Relaxed crystal structures

Pb3(PO4)2 (C2), relaxed in r2SCAN+rVV10:
{"group": "C2", "cell": {"a": 9.323, "b": 5.588, "c": 7.421, "beta": 115.03}, "sites": [["Pb", "2a", 0, 0.05, 0], ["Pb", "4c", 0.2174, 0.0774, 0.6327], ["P", "4c", 0.4052, 0.0417, 0.2101], ["O", "4c", 0.3203, 0.0416, 0.9819], ["O", "4c", 0.2799, 0.0314, 0.2956], ["O", "4c", 0.5123, 0.2647, 0.2855], ["O", "4c", 0.5117, 0.8162, 0.2842]]}

PbCO3 (Pnma), relaxed in r2SCAN+rVV10:
{"group": "Pnma", "cell": {"a": 5.989, "b": 5.174, "c": 8.515}, "sites": [["Pb", "4c", 0.7551, 0.25, 0.4169], ["C", "4c", 0.9082, 0.25, 0.7599], ["O", "4c", 0.8991, 0.25, 0.911], ["O", "8d", 0.9064, 0.4655, 0.6838]]}

Pb3(PO4)2 (C2/m), relaxed in r2SCAN+rVV10:
{"group": "C2/m", "cell": {"a": 10.302, "b": 5.336, "c": 7.165, "beta": 101.2}, "sites": [["Pb", "2a", 0, 0, 0], ["Pb", "4i", 0.3437, 0, 0.3491], ["P", "4i", 0.2995, 0, 0.8127], ["O", "4i", 0.1474, 0, 0.7572], ["O", "4i", 0.353, 0, 0.0275], ["O", "8j", 0.1499, 0.2624, 0.2768]]}

Pb2ScTaO6 (R3), relaxed in r2SCAN+rVV10:
{"group": "R3", "cell": {"a": 5.74, "c": 14.101}, "sites": [["Pb", "3a", 0, 0, 0.268], ["Pb", "3a", 0, 0, 0.7642], ["Sc", "3a", 0, 0, 0.0012], ["Ta", "3a", 0, 0, 0.4996], ["O", "9b", 0.2198, 0.354, 0.0737], ["O", "9b", 0.7963, 0.6664, 0.9036]]}

Pb3(PO4)2 (Cm), relaxed in r2SCAN+rVV10:
{"group": "Cm", "cell": {"a": 9.504, "b": 5.44, "c": 7.428, "beta": 115.14}, "sites": [["Pb", "2a", 0.04, 0, 0.03], ["Pb", "2a", 0.2594, 0, 0.6635], ["Pb", "2a", 0.8406, 0, 0.3973], ["P", "2a", 0.439, 0, 0.2419], ["P", "2a", 0.6328, 0, 0.8186], ["O", "2a", 0.363, 0, 1.0134], ["O", "2a", 0.7051, 0, 0.0471], ["O", "2a", 0.311, 0, 0.3197], ["O", "2a", 0.7607, 0, 0.7424], ["O", "4b", 0.5388, 0.2342, 0.3204], ["O", "4b", 0.528, 0.2301, 0.7392]]}
